Relaxed structures from a DFT study of the gas-phase ligand exchange MoO2Cl2 + Si2H6 → MoH(O)2Cl + SiH3SiH2Cl

They can include metastable forms and fragments. Learned potentials proposed many of the starting structures.

The products' complex (2 Cl, 6 H, 1 Mo, 2 O and 2 Si atoms, singlet), relaxed in ωB97X-D3(BJ):
13
pbc="F F F"
Mo 0.862 -0.106 2.131
Cl -1.064 0.793 2.905
Cl 0.385 1.993 0.11
O 1.428 -1.08 3.348
O 0.739 -1.068 0.77
Si 0.356 0.737 -1.576
H 2.26 0.839 1.937
H 0.189 1.682 -2.708
H 1.693 0.112 -1.655
Si -1.425 -0.751 -1.344
H -0.95 -2.145 -1.52
H -2.038 -0.562 -0.007
H -2.436 -0.445 -2.391
